Relaxed point defects in HfZr3O8 (P1)

Each is one defect in a periodic cell, named by the atoms that it adds and removes. Nearby atoms may have rearranged, and its site needn't be the most stable one. Unless it was free, the lattice is the bulk crystal's, which may come from another functional.

O in place of one Zr atom (Hf8O65Zr23, charge -4), loosely relaxed in r2SCAN:
96
Lattice="0.0025 0.0176 10.5525 -10.1232 0.0099 5.2756 -0.0261 -10.1681 5.2788" pbc="T T T"
O -0.921 -1.28 1.668
Zr -0.021 -2.635 3.032
O -4.059 -0.685 3.547
O -1.398 -3.883 4.083
O -1.393 -6.376 4.154
O -1.338 -1.344 4.247
O -6.401 -1.239 4.258
O -4.073 -3.263 4.768
Hf -0.053 -5.17 5.328
Zr -2.394 -7.566 5.588
Zr -7.418 -2.51 5.63
Zr -2.365 -2.558 5.651
O -8.355 -0.735 6.145
O -3.475 -5.769 6.19
O -3.384 -0.709 6.17
O -1.44 -9.108 6.379
O -6.047 -3.803 6.647
O -1.07 -6.329 6.728
O -0.953 -3.806 6.693
O -6.079 -6.322 6.849
O -1.004 -1.26 6.902
O -6.047 -1.23 6.91
O -3.425 -8.285 7.437
O -8.428 -3.3 7.393
O -3.347 -3.245 7.412
Zr -2.346 -10.106 7.95
Zr -2.278 -5.159 7.926
Zr -7.455 -5.081 7.902
Zr -5.076 -7.585 8.246
Zr -5.049 -2.506 8.248
O -9.14 -5.799 8.809
O -4.079 -5.762 8.812
O -4.003 -0.713 8.831
O -8.99 -1.013 8.982
O -6.446 -8.872 9.308
O -6.421 -3.78 9.267
O -1.379 -3.747 9.311
O -1.532 -9.016 9.468
O -6.438 -6.29 9.494
O -1.469 -6.242 9.572
O -6.369 -1.231 9.571
O -1.34 -1.203 9.587
O -9.135 -8.29 10.115
O -4.131 -8.305 10.064
O -9.135 -3.383 10.076
O -4.043 -3.259 10.051
Hf -0.036 -10.15 10.507
Hf -0.034 -5.076 10.493
Hf -5.059 -5.032 10.542
Hf -5.078 -10.141 10.578
Hf -5.04 0.016 10.566
Hf -10.099 -10.07 10.673
Zr -7.383 -7.565 10.836
Zr -2.316 -7.641 10.813
Zr -7.492 -2.479 10.854
Zr -2.342 -2.501 10.908
O -8.41 -5.733 11.398
O -3.434 -5.772 11.469
O -3.45 -0.802 11.496
O -8.493 -0.734 11.53
O -6.041 -8.869 11.917
O -0.921 -8.89 11.936
O -6.057 -3.766 11.894
O -1.003 -3.83 11.952
O -1.003 -6.36 12.113
O -6.043 -6.331 12.112
O -6.068 -1.224 12.164
O -9.397 -9.063 12.729
O -3.331 -8.321 12.659
O -8.257 -8.135 12.74
O -3.351 -3.258 12.705
O -8.367 -3.13 12.701
Zr -2.336 -10.144 13.229
Zr -2.378 -5.114 13.171
Zr -7.475 -5.043 13.171
Zr -7.433 0.014 13.206
Zr -7.6 -10.074 13.257
Zr -5.056 -7.623 13.49
Zr -5.047 -2.487 13.511
Zr -10.092 -2.499 13.579
O -4.068 -5.804 14.115
O -9.146 -5.378 14.091
O -9.117 -0.631 14.138
O -6.354 -8.891 14.548
O -1.293 -8.867 14.489
O -6.418 -3.771 14.565
O -6.453 -6.325 14.764
O -4.052 -8.378 15.284
O -8.933 -8.621 15.354
O -9.173 -3.116 15.4
Hf -5.104 -5.052 15.819
Zr -7.452 -7.633 16.117
O -8.496 -5.831 16.7
O -6.057 -8.879 17.187
O -8.368 -8.285 18.005
Zr -10.117 -7.604 18.76

O in place of one Zr atom (Hf8O65Zr23, charge -6), loosely relaxed in r2SCAN:
96
Lattice="0.0025 0.0176 10.5525 -10.1232 0.0099 5.2756 -0.0261 -10.1681 5.2788" pbc="T T T"
O -1.004 -1.305 1.694
Zr -0.024 -2.617 2.996
O -4.085 -0.72 3.555
O -1.42 -6.377 4.145
O -1.408 -3.869 4.078
O -6.464 -1.288 4.225
O -1.366 -1.351 4.283
O -4.082 -3.253 4.788
Hf -0.051 -0.025 5.247
Hf -5.059 -5.05 5.328
Hf -0.089 -5.132 5.295
Hf -5.112 -0.034 5.312
Zr -2.397 -7.618 5.581
Zr -7.427 -2.527 5.692
Zr -2.383 -2.538 5.682
O -3.445 -5.806 6.195
O -3.333 -0.665 6.153
O -8.404 -0.838 6.264
O -1.376 -9.107 6.414
O -1.051 -6.321 6.7
O -6.088 -3.889 6.704
O -0.969 -3.799 6.7
O -5.86 -1.388 6.74
O -6.088 -6.392 6.895
O -0.999 -1.25 6.928
O -3.434 -8.307 7.436
O -8.435 -3.345 7.432
O -3.378 -3.278 7.412
Zr -7.451 -5.154 7.933
Zr -2.268 -5.184 7.925
Zr -2.375 -10.123 7.953
Zr -5.125 -7.652 8.296
Zr -5.098 -2.52 8.264
O -4.084 -5.808 8.801
O -9.204 -5.75 8.781
O -4.023 -0.732 8.821
O -9.15 -0.855 8.867
O -6.446 -8.95 9.319
O -6.442 -3.846 9.305
O -1.399 -3.765 9.318
O -1.521 -9.017 9.454
O -6.503 -6.368 9.494
O -1.455 -6.272 9.544
O -6.359 -1.325 9.602
O -1.349 -1.2 9.59
O -9.06 -8.278 9.811
O -4.148 -8.333 10.086
O -9.161 -3.299 10.074
O -4.054 -3.25 10.056
Hf -5.057 -5.073 10.505
Hf -0.055 -5.078 10.509
Hf -5.059 -0.033 10.562
Hf -9.99 -9.99 10.662
Zr -2.357 -7.64 10.817
Zr -7.461 -2.556 10.91
Zr -2.343 -2.488 10.902
Zr -7.526 -7.562 11.065
O -8.426 -5.676 11.378
O -3.344 -5.706 11.402
O -8.487 -0.753 11.483
O -3.449 -0.785 11.489
O -0.945 -8.873 11.914
O -6.054 -3.812 11.938
O -6.162 -9.002 11.969
O -5.82 -6.301 11.956
O -1.002 -3.82 11.953
O -9.055 -8.736 12.09
O -1.011 -6.344 12.086
O -6.071 -1.257 12.174
O -3.393 -8.301 12.652
O -3.363 -3.242 12.718
O -8.372 -3.145 12.725
Zr -2.382 -10.118 13.235
O -7.482 -7.379 13.183
Zr -7.458 -5.192 13.225
Zr -2.405 -5.109 13.159
Zr -7.434 -0.005 13.203
Zr -7.904 -9.62 13.379
Zr -5.209 -7.594 13.498
Zr -5.091 -2.545 13.531
Zr -10.083 -2.517 13.61
O -4.078 -5.772 14.095
O -9.174 -5.33 14.103
O -9.112 -0.651 14.145
O -1.31 -8.85 14.485
O -6.431 -3.825 14.596
O -6.352 -8.951 14.67
O -6.323 -6.301 14.928
O -8.893 -8.702 15.156
O -4.049 -8.408 15.273
O -9.196 -3.12 15.429
Zr -7.43 -7.661 16.119
O -8.509 -5.879 16.688
O -6.053 -8.918 17.218
O -8.421 -8.343 17.845
Zr -10.129 -7.596 18.723

O in place of one Zr atom (Hf8O65Zr23, charge -1, atomic moments summing to 0.9 μB), loosely relaxed in r2SCAN:
96
Lattice="0.0025 0.0176 10.5525 -10.1232 0.0099 5.2756 -0.0261 -10.1681 5.2788" pbc="T T T"
O -0.991 -1.263 1.607
Zr -2.407 -0.05 2.656
O -4.071 -0.772 3.539
O -1.342 -3.813 4.053
O -1.41 -6.333 4.241
O -6.456 -1.291 4.198
O -1.351 -1.265 4.258
O -4.007 -3.316 4.747
Hf -0.123 -5.03 5.236
Hf -5.06 -0.059 5.245
Zr -2.418 -7.634 5.604
Zr -7.38 -2.631 5.576
Zr -2.382 -2.52 5.625
O -8.44 -0.724 6.149
O -3.392 -5.816 6.183
O -3.381 -0.711 6.17
O -1.013 -8.909 6.668
O -6.015 -3.871 6.731
O -0.938 -3.788 6.694
O -0.968 -6.34 6.846
O -6.03 -1.334 6.815
O -6.08 -6.37 6.917
O -0.979 -1.2 6.868
O -3.36 -8.343 7.405
O -8.41 -3.267 7.396
O -3.321 -3.263 7.406
Zr -7.421 -5.118 7.943
Zr -2.366 -5.094 7.939
Zr -7.397 -0.067 7.902
Zr -0.051 -7.747 8.183
Zr -5.077 -7.651 8.26
Zr -5.056 -2.59 8.264
Zr -10.088 -2.503 8.265
Zr -0.009 -2.467 8.282
O -9.14 -0.677 8.793
O -4.053 -0.737 8.799
O -4.016 -5.865 8.856
O -9.109 -5.796 8.939
O -6.436 -8.937 9.327
O -1.401 -8.915 9.303
O -6.417 -3.869 9.327
O -1.373 -3.824 9.341
O -6.47 -6.371 9.502
O -1.176 -6.344 9.506
O -6.42 -1.315 9.482
O -1.354 -1.245 9.534
O -4.061 -8.409 10.044
O -4.046 -3.281 10.013
O -9.14 -8.291 10.1
O -9.11 -3.283 10.054
Hf -5.075 -0.013 10.537
Hf -10.129 -10.144 10.573
Hf -0.032 -10.123 10.562
Hf -5.116 -5.11 10.608
Hf -0.033 -4.993 10.649
Zr -7.318 -7.702 10.912
Zr -2.38 -7.586 10.891
Zr -7.377 -2.566 10.929
Zr -2.394 -2.527 10.893
O -8.377 -0.521 11.348
O -3.3 -5.726 11.402
O -3.368 -0.688 11.423
O -8.434 -5.693 11.602
O -0.991 -8.847 11.926
O -5.98 -3.78 11.899
O -6.057 -9.004 11.951
O -5.884 -6.485 11.962
O -0.97 -3.779 11.966
O -5.999 -1.244 12.1
O -0.965 -6.3 12.182
O -8.4 -8.338 12.666
O -3.349 -8.277 12.67
O -3.342 -3.222 12.684
O -8.344 -2.711 12.719
O -8.155 -5.227 12.919
Zr -2.408 -10.115 13.213
Zr -2.4 -5.064 13.204
Zr -7.433 -0.046 13.159
Zr -5.142 -7.571 13.531
Zr -5.173 -2.653 13.524
O -9.029 -5.759 13.806
O -4.068 -5.788 14.076
O -9.18 -0.553 14.087
O -6.455 -8.958 14.585
O -1.36 -8.872 14.594
O -6.387 -3.816 14.727
O -6.298 -6.478 14.922
O -4.043 -8.419 15.291
O -9.164 -8.28 15.264
O -9.147 -3.262 15.299
Hf -5.116 -5.089 15.82
Zr -7.421 -7.652 16.157
O -8.453 -5.758 16.665
O -6.03 -8.9 17.22
O -8.399 -8.266 17.989
Zr -10.109 -7.608 18.842

O in place of one Zr atom (Hf8O65Zr23, charge -3, atomic moments summing to 0.9 μB), loosely relaxed in r2SCAN:
96
Lattice="0.0025 0.0176 10.5525 -10.1232 0.0099 5.2756 -0.0261 -10.1681 5.2788" pbc="T T T"
O -0.984 -1.27 1.6
Zr -2.4 -0.043 2.645
O -4.07 -0.754 3.534
O -1.329 -3.805 4.042
O -6.451 -1.285 4.201
O -1.349 -1.264 4.244
O -1.374 -6.352 4.262
O -3.966 -3.32 4.737
Hf -5.086 -0.027 5.254
Zr -2.415 -7.63 5.602
Zr -7.375 -2.635 5.575
Zr -2.335 -2.546 5.615
O -8.436 -0.736 6.128
O -3.373 -0.708 6.149
O -3.396 -5.808 6.185
O -1.023 -8.906 6.65
O -5.995 -3.869 6.735
O -0.907 -3.803 6.701
O -6.022 -1.331 6.812
O -0.951 -1.214 6.85
O -6.074 -6.371 6.909
O -1.032 -6.356 6.885
O -3.373 -8.35 7.406
O -3.306 -3.251 7.398
O -8.379 -3.233 7.405
Zr -7.429 -5.121 7.933
Zr -7.399 -0.067 7.883
Zr -2.363 -5.096 7.956
Zr -0.038 -7.69 8.2
Zr -5.108 -7.66 8.258
Zr -5.05 -2.596 8.263
Zr -10.089 -2.53 8.27
O -9.19 -5.745 8.728
O -4.041 -5.845 8.849
O -9.141 -0.689 8.786
O -4.055 -0.729 8.787
O -6.442 -8.945 9.3
O -1.394 -8.914 9.29
O -6.409 -3.87 9.324
O -1.384 -3.825 9.358
O -6.469 -6.372 9.467
O -1.309 -6.358 9.526
O -6.409 -1.32 9.481
O -1.353 -1.259 9.516
O -4.075 -8.398 10.041
O -9.157 -8.35 10.042
O -4.036 -3.271 10.004
O -9.09 -3.268 10.072
Hf -5.069 -0.008 10.533
Hf -10.138 -10.144 10.564
Hf -10.116 -5.086 10.567
Hf -5.121 -5.114 10.603
Hf -0.034 -5.041 10.615
Zr -7.438 -7.577 10.942
Zr -2.403 -7.587 10.895
Zr -7.363 -2.56 10.946
Zr -2.369 -2.543 10.893
O -8.536 -5.922 11.284
O -8.333 -0.428 11.287
O -3.307 -5.71 11.408
O -3.356 -0.687 11.406
O -1.001 -8.861 11.92
O -5.948 -3.755 11.896
O -6.083 -8.985 11.956
O -5.846 -6.48 11.95
O -0.952 -3.787 11.967
O -5.969 -1.229 12.096
O -0.989 -6.323 12.155
O -8.446 -8.399 12.678
O -3.364 -8.297 12.674
O -3.326 -3.211 12.682
O -8.287 -2.537 12.737
Zr -2.398 -10.141 13.191
Zr -2.368 -5.058 13.221
Zr -7.45 -0.065 13.154
Zr -5.147 -7.576 13.515
O -8.063 -5.329 13.519
Zr -5.143 -2.638 13.528
Zr -10.078 -2.474 13.551
O -9.291 -5.717 14.018
O -4.035 -5.793 14.08
O -9.212 -0.531 14.069
O -6.465 -8.963 14.577
O -1.393 -8.885 14.584
O -6.338 -3.791 14.745
O -6.245 -6.506 14.955
O -4.053 -8.414 15.295
O -9.182 -8.265 15.28
O -9.153 -3.231 15.322
Hf -10.144 -10.107 15.818
Hf -5.094 -5.089 15.825
Zr -7.421 -7.658 16.156
O -8.422 -5.74 16.635
O -6.03 -8.898 17.212
O -8.398 -8.258 17.977
Zr -10.117 -7.612 18.826

O in place of one Zr atom (Hf8O65Zr23, charge -5, atomic moments summing to 0.9 μB), loosely relaxed in r2SCAN:
96
Lattice="0.0025 0.0176 10.5525 -10.1232 0.0099 5.2756 -0.0261 -10.1681 5.2788" pbc="T T T"
O -1.001 -1.311 1.683
Zr -0.031 -2.629 2.997
O -4.078 -0.72 3.564
O -1.412 -6.382 4.148
O -1.414 -3.877 4.075
O -6.453 -1.277 4.238
O -1.362 -1.354 4.278
O -4.092 -3.269 4.787
Hf -0.038 -0.038 5.244
Hf -5.087 -5.072 5.302
Hf -0.085 -5.134 5.295
Hf -5.107 -0.02 5.317
Zr -2.373 -7.61 5.602
Zr -7.431 -2.511 5.688
Zr -2.389 -2.548 5.672
O -3.458 -5.797 6.194
O -8.425 -0.791 6.25
O -3.35 -0.677 6.164
O -1.325 -9.089 6.44
O -1.053 -6.316 6.708
O -6.082 -3.869 6.687
O -0.977 -3.803 6.695
O -5.927 -1.333 6.792
O -6.089 -6.38 6.87
O -0.998 -1.268 6.926
O -3.422 -8.311 7.44
O -8.439 -3.343 7.42
O -3.378 -3.266 7.416
Zr -2.281 -5.176 7.925
Zr -7.452 -5.139 7.923
Zr -2.363 -10.125 7.957
Zr -5.107 -7.638 8.293
Zr -5.095 -2.519 8.258
O -9.193 -5.763 8.77
O -4.092 -5.801 8.81
O -4.011 -0.735 8.831
O -9.127 -0.892 8.867
O -6.45 -8.931 9.328
O -6.446 -3.834 9.296
O -1.421 -3.751 9.324
O -1.494 -9.016 9.449
O -6.491 -6.36 9.502
O -1.458 -6.263 9.55
O -6.378 -1.283 9.588
O -1.332 -1.197 9.599
O -9.093 -8.303 9.86
O -4.137 -8.334 10.087
O -9.164 -3.306 10.07
O -4.076 -3.254 10.065
Hf -5.073 -5.077 10.532
Hf -0.058 -5.067 10.51
Hf -10.045 -10.049 10.632
Hf -5.046 -0.024 10.568
Zr -2.33 -7.645 10.801
Zr -7.464 -2.542 10.891
Zr -2.361 -2.5 10.907
Zr -7.511 -7.576 11.025
O -8.417 -5.672 11.354
O -3.382 -5.741 11.426
O -8.484 -0.759 11.49
O -3.435 -0.774 11.491
O -0.926 -8.887 11.913
O -6.063 -3.808 11.931
O -6.129 -8.947 11.981
O -5.896 -6.315 12.035
O -1.015 -3.831 11.952
O -1.015 -6.355 12.088
O -8.969 -8.705 12.186
O -6.062 -1.252 12.171
O -3.353 -8.309 12.66
O -3.369 -3.251 12.713
O -8.362 -3.137 12.71
Zr -2.359 -10.15 13.235
O -7.712 -7.4 13.16
Zr -7.494 -5.129 13.203
Zr -2.397 -5.117 13.16
Zr -7.434 -0.004 13.202
Zr -7.809 -9.731 13.403
Zr -5.088 -7.617 13.493
Zr -5.088 -2.539 13.534
Zr -10.079 -2.543 13.601
O -4.071 -5.79 14.106
O -9.228 -5.247 14.062
O -9.114 -0.662 14.127
O -1.32 -8.862 14.49
O -6.305 -8.92 14.632
O -6.444 -3.815 14.594
O -6.375 -6.322 14.839
O -8.836 -8.758 15.164
O -4.028 -8.398 15.285
O -9.205 -3.095 15.441
Zr -7.426 -7.661 16.117
O -8.508 -5.879 16.656
O -6.051 -8.911 17.212
O -8.409 -8.331 17.867
Zr -10.129 -7.607 18.731

O in place of one Zr atom (Hf8O65Zr23, charge +1, atomic moments summing to 0.9 μB), loosely relaxed in r2SCAN:
96
Lattice="0.0025 0.0176 10.5525 -10.1232 0.0099 5.2756 -0.0261 -10.1681 5.2788" pbc="T T T"
O -1.001 -1.267 1.575
Zr -2.383 -0.025 2.658
O -4.019 -0.779 3.567
O -1.368 -3.804 4.011
O -1.382 -6.354 4.202
O -6.433 -1.305 4.239
O -1.339 -1.251 4.234
O -4.068 -3.319 4.767
Hf -0.084 -5.005 5.243
Zr -2.365 -7.649 5.578
Zr -7.411 -2.583 5.6
Zr -2.416 -2.477 5.593
O -3.395 -5.847 6.164
O -8.44 -0.733 6.185
O -3.381 -0.668 6.173
O -0.951 -8.894 6.664
O -6.05 -3.876 6.672
O -1.033 -3.778 6.653
O -6.071 -6.393 6.824
O -0.964 -6.312 6.814
O -6.054 -1.364 6.843
O -0.998 -1.224 6.874
O -3.326 -8.353 7.376
O -8.417 -3.276 7.387
O -3.373 -3.26 7.385
Zr -7.431 -5.111 7.888
Zr -2.415 -5.068 7.883
Zr -7.303 -0.065 7.889
Zr -5.08 -7.72 8.214
Zr -10.106 -2.512 8.232
Zr -0.052 -2.512 8.249
Zr -0.138 -7.582 8.302
Zr -5.074 -2.606 8.277
O -4.156 -5.798 8.83
O -4.046 -0.767 8.807
O -9.106 -0.659 8.766
O -9.104 -5.823 8.876
O -6.311 -9.011 9.18
O -1.41 -8.894 9.317
O -6.468 -3.855 9.347
O -1.385 -3.814 9.285
O -6.3 -6.346 9.396
O -1.414 -6.335 9.471
O -6.425 -1.292 9.491
O -1.384 -1.265 9.524
O -4.06 -8.381 10.027
O -9.183 -3.168 10.024
O -4.087 -3.305 10.052
O -8.988 -8.382 10.266
Hf -0.02 -5.05 10.527
Hf -10.105 0.01 10.525
Hf -5.059 -0.023 10.534
Hf -5.144 -10.114 10.562
Hf -0.04 -0.097 10.622
Hf -5.11 -5.108 10.652
Zr -2.408 -7.632 10.888
Zr -7.434 -2.57 10.89
Zr -2.406 -2.56 10.883
O -8.212 -7.716 11.171
O -3.375 -5.779 11.433
O -8.423 -5.279 11.44
O -8.443 -0.7 11.424
O -3.387 -0.712 11.446
O -0.96 -8.868 11.895
O -0.988 -3.799 11.912
O -6.028 -3.784 11.983
O -5.891 -9.037 12.112
O -0.987 -6.315 12.107
O -6.04 -1.264 12.124
O -6.011 -6.289 12.165
O -8.417 -8.209 12.491
O -3.276 -8.268 12.711
O -8.412 -3.196 12.704
O -3.349 -3.234 12.681
Zr -2.395 -10.133 13.206
Zr -7.384 -5.112 13.219
Zr -2.396 -5.072 13.2
Zr -7.404 -0.017 13.206
Zr -0.017 -7.546 13.425
Zr -5.114 -7.661 13.477
Zr -5.068 -2.537 13.549
O -9.135 -5.817 14.086
O -4.069 -5.791 14.098
O -9.122 -0.681 14.135
O -6.482 -8.911 14.599
O -1.174 -8.888 14.592
O -6.431 -3.84 14.613
O -6.43 -6.383 14.788
O -9.119 -8.358 15.188
O -4.019 -8.432 15.264
O -9.141 -3.262 15.296
Hf -5.074 -5.112 15.826
Zr -7.431 -7.645 16.15
O -8.496 -5.809 16.727
O -6.054 -8.911 17.156
O -8.425 -8.321 17.98

Hf in place of one O atom (Hf9O63Zr24, charge +2), loosely relaxed in r2SCAN:
96
Lattice="0.0025 0.0176 10.5525 -10.1232 0.0099 5.2756 -0.0261 -10.1681 5.2788" pbc="T T T"
O -1.008 -1.29 1.586
Zr -2.362 -0.047 2.647
O -4.076 -0.666 3.585
O -1.311 -3.843 4.048
O -1.356 -1.284 4.222
O -6.43 -1.201 4.246
O -1.308 -6.352 4.258
O -4.025 -3.268 4.762
Hf -5.073 -5.032 5.318
Hf -0.001 -0.002 5.272
Zr -2.361 -7.618 5.616
Zr -7.424 -2.511 5.592
Zr -2.352 -2.527 5.597
O -3.386 -0.689 6.135
O -3.442 -5.804 6.205
O -8.527 -0.826 6.215
O -0.962 -3.811 6.646
O -0.967 -8.918 6.673
O -6.034 -3.759 6.668
O -0.962 -1.25 6.836
O -5.969 -1.178 6.825
O -6.058 -6.29 6.867
O -1.084 -6.31 6.867
O -3.289 -8.335 7.428
O -8.411 -3.262 7.365
O -3.316 -3.2 7.406
Zr -7.416 -5.018 7.931
Zr -2.396 -5.026 7.934
Zr -7.46 -0.153 7.947
Zr -2.364 -0.038 7.894
Zr -4.989 -7.58 8.195
Zr -10.121 -2.565 8.247
Zr -0.009 -2.54 8.238
Zr -0.291 -7.618 8.268
Zr -5.029 -2.497 8.251
O -4.022 -0.716 8.845
O -4.002 -5.787 8.865
O -9.128 -0.841 8.884
O -8.912 -6.051 9.017
O -6.389 -8.845 9.178
O -6.383 -3.753 9.308
O -1.317 -3.816 9.319
O -1.449 -8.946 9.4
O -6.313 -6.229 9.42
O -1.357 -1.28 9.498
O -6.381 -1.226 9.52
O -1.395 -6.329 9.573
O -9.165 -8.518 9.989
O -9.028 -3.454 9.971
O -4.017 -3.292 10.027
O -4.154 -8.298 10.082
Zr -7.534 -7.45 10.414
Hf -5.122 -10.098 10.549
Hf -10.111 -5.112 10.611
Hf -5.033 -5.038 10.582
Hf -0.015 -0.047 10.556
Zr -7.42 -2.496 10.84
Zr -2.412 -7.627 10.918
Zr -2.344 -2.537 10.881
O -8.436 -0.69 11.427
O -3.434 -5.828 11.54
O -3.4 -0.705 11.469
O -8.57 -6.112 11.644
O -6.743 -8.802 11.832
O -0.985 -8.881 11.94
O -0.955 -3.824 11.923
O -6.029 -3.744 11.927
O -6.115 -6.305 12.124
O -6.039 -1.218 12.135
O -1.007 -6.343 12.18
O -3.437 -8.433 12.62
O -8.466 -3.219 12.556
O -3.315 -3.219 12.686
Zr -2.318 -5.04 13.208
Zr -7.393 -4.86 13.231
Zr -7.423 -0.01 13.19
Hf -7.641 -7.511 13.329
Zr -0.062 -7.672 13.53
Zr -5.008 -2.46 13.527
Zr -4.902 -7.468 13.59
O -9.071 -5.927 14.137
O -9.092 -0.783 14.115
O -4.019 -5.731 14.172
O -6.389 -8.852 14.497
O -1.429 -8.902 14.587
O -6.339 -3.724 14.605
O -6.479 -6.311 14.811
O -9.008 -8.395 15.138
O -9.012 -3.394 15.214
O -4.051 -8.327 15.344
Hf -5.068 -10.122 15.827
Hf -10.102 -5.093 15.813
Zr -7.446 -7.59 16.292
O -8.499 -5.816 16.83
O -6.032 -8.851 17.184
O -8.469 -8.378 17.945

Hf in place of one O atom (Hf9O63Zr24, charge +4), loosely relaxed in r2SCAN:
96
Lattice="0.0025 0.0176 10.5525 -10.1232 0.0099 5.2756 -0.0261 -10.1681 5.2788" pbc="T T T"
O -1.037 -1.26 1.638
O -3.89 -0.574 3.872
O -1.268 -3.784 4.092
O -1.292 -6.345 4.286
O -6.299 -1.292 4.305
O -1.34 -1.248 4.33
O -3.974 -3.252 4.747
Hf -0.06 -10.109 5.347
Zr -7.653 -2.34 5.548
Zr -2.412 -7.593 5.645
Zr -2.355 -2.541 5.688
O -3.324 -5.767 6.064
O -6.418 -3.863 6.073
O -8.594 -0.674 6.362
O -3.608 -0.923 6.507
O -1.026 -8.904 6.725
O -0.916 -3.799 6.66
O -0.936 -6.369 6.863
O -6.057 -6.329 6.866
O -6.195 -1.154 6.904
O -1.024 -1.221 6.95
O -8.567 -3.254 7.257
O -3.408 -8.436 7.385
O -3.392 -3.395 7.373
Zr -7.526 -5.016 7.716
Zr -2.237 -5.107 7.85
Zr -2.323 -10.11 7.988
Zr -4.807 -2.113 8.092
Zr -5.135 -7.711 8.252
Zr -0.031 -7.68 8.311
Zr -10.094 -2.479 8.295
O -3.915 -6.005 8.576
O -6.178 -3.683 8.601
O -9.11 -5.818 8.819
O -9.035 -0.836 9.016
O -3.936 -0.529 9.052
O -1.323 -3.797 9.32
O -6.484 -8.94 9.415
O -1.405 -8.887 9.403
O -6.426 -6.313 9.476
O -1.426 -6.341 9.539
O -6.314 -1.258 9.587
O -1.336 -1.229 9.591
Hf -5.022 -4.837 9.678
O -8.981 -3.412 9.934
O -3.981 -3.104 9.918
O -9.117 -8.385 10.048
O -4.136 -8.353 10.07
Hf -10.039 -5.102 10.583
Hf -0.076 -5.125 10.567
Hf -5.142 -10.083 10.707
Hf -0.046 -10.147 10.661
Hf -5.072 -0.018 10.708
Zr -7.497 -2.447 10.839
Zr -7.448 -7.574 10.915
Zr -2.465 -7.605 10.878
Zr -2.324 -2.52 10.915
O -3.687 -5.776 11.211
O -6.232 -4.124 11.292
O -8.435 -5.847 11.542
O -8.528 -0.763 11.6
O -3.586 -0.982 11.827
O -1.026 -8.861 11.975
O -6.079 -8.763 12.045
O -1.022 -3.813 11.965
O -1.099 -6.342 12.15
O -6.126 -1.338 12.22
Hf -4.919 -4.956 12.496
O -8.412 -3.238 12.616
O -3.418 -8.353 12.666
O -8.463 -8.35 12.693
O -3.462 -3.488 12.688
Zr -7.527 -10.112 13.319
Zr -2.324 -10.055 13.259
Zr -7.692 -5.043 13.32
Zr -7.45 -0.036 13.286
Zr -2.093 -5.067 13.369
Zr -10.109 -2.526 13.542
Zr -4.782 -2.125 13.598
Zr -5.133 -7.753 13.662
O -3.948 -5.895 14.027
O -5.95 -3.943 13.953
O -9.211 -5.945 14.19
O -8.962 -0.927 14.37
O -1.35 -8.843 14.634
O -6.478 -8.938 14.735
O -6.439 -6.326 14.86
O -8.958 -3.547 15.125
O -9.108 -8.46 15.312
O -4.104 -8.356 15.422
Hf -5.065 -5.021 15.795
Zr -7.436 -7.635 16.205
O -8.597 -5.95 16.757
O -6.079 -8.94 17.323
O -8.446 -8.43 17.983
Zr -10.078 -7.591 18.808

Hf in place of one O atom (Hf9O63Zr24, charge +6), loosely relaxed in r2SCAN:
96
Lattice="0.0025 0.0176 10.5525 -10.1232 0.0099 5.2756 -0.0261 -10.1681 5.2788" pbc="T T T"
O -1.056 -1.267 1.613
O -3.9 -0.525 3.826
O -1.275 -3.782 4.045
O -1.311 -6.344 4.286
O -6.282 -1.298 4.293
O -1.334 -1.236 4.299
O -3.887 -3.197 4.602
Hf -0.035 -10.133 5.36
Hf -4.766 -4.736 5.591
Zr -2.305 -2.483 5.648
Zr -7.589 -2.372 5.582
Zr -2.355 -7.633 5.666
O -3.248 -5.879 6.187
O -6.222 -3.655 6.422
O -8.597 -0.771 6.381
O -3.596 -0.985 6.477
O -1.002 -8.909 6.728
O -6.041 -6.298 6.686
O -1.005 -3.786 6.675
O -0.901 -6.351 6.91
O -1.017 -1.22 6.93
O -6.207 -1.097 6.906
O -3.644 -3.602 7.122
O -8.61 -3.377 7.183
O -3.392 -8.422 7.393
Zr -7.491 -5.041 7.798
Zr -2.248 -5.121 7.902
Zr -2.3 -10.096 7.982
Zr -4.939 -2.227 8.059
Zr -10.073 -2.483 8.25
Zr -5.105 -7.692 8.277
Zr -0.036 -2.48 8.284
O -3.956 -5.951 8.689
O -9.112 -5.831 8.83
O -6.328 -3.656 8.936
O -9.027 -0.849 8.991
O -3.996 -0.606 8.984
O -1.285 -3.783 9.327
O -6.478 -8.926 9.43
O -1.395 -8.87 9.397
O -6.445 -6.301 9.449
O -1.403 -6.307 9.576
O -6.35 -1.16 9.558
O -1.357 -1.227 9.587
O -3.917 -3.195 9.779
Hf -5.039 -4.872 9.932
O -9.019 -3.39 9.908
O -9.095 -8.39 10.062
O -4.119 -8.335 10.074
Hf -0.025 -10.152 10.649
Hf -10.069 -5.071 10.568
Hf -0.032 -5.11 10.6
Hf -5.136 -10.068 10.709
Hf -5.067 -0.01 10.695
Zr -7.476 -2.451 10.754
Zr -2.431 -7.614 10.878
Zr -2.354 -2.535 10.913
Zr -7.49 -7.56 10.966
O -3.828 -5.85 11.462
O -8.457 -5.783 11.53
O -6.227 -4.059 11.529
O -8.473 -0.689 11.554
O -3.606 -0.997 11.813
O -1.065 -3.823 11.944
O -1.012 -8.868 11.975
O -6.054 -8.775 12.049
O -1.094 -6.34 12.16
O -6.14 -1.346 12.192
O -8.529 -3.126 12.507
O -8.503 -8.392 12.65
O -3.377 -8.425 12.634
O -3.53 -3.504 12.637
Hf -5.013 -4.951 12.836
O -6.376 -6.414 13.001
Zr -7.519 -10.065 13.335
Zr -2.333 -10.112 13.28
Zr -2.123 -5.072 13.346
Zr -7.858 -4.813 13.331
Zr -7.431 -0.061 13.302
Zr -4.766 -2.046 13.54
Zr -10.14 -7.658 13.591
Zr -4.978 -7.857 13.666
O -9.113 -6.001 14.258
O -3.991 -5.932 14.263
O -6.106 -4.02 14.284
O -8.974 -0.918 14.371
O -1.326 -8.867 14.632
O -6.459 -8.774 14.765
O -8.863 -3.595 15.029
O -9.095 -8.482 15.296
O -4.011 -8.468 15.397
Zr -7.528 -7.72 16.347
O -8.554 -5.969 16.779
O -6.064 -8.945 17.36
O -8.452 -8.439 18.004
Zr -10.111 -7.594 18.839
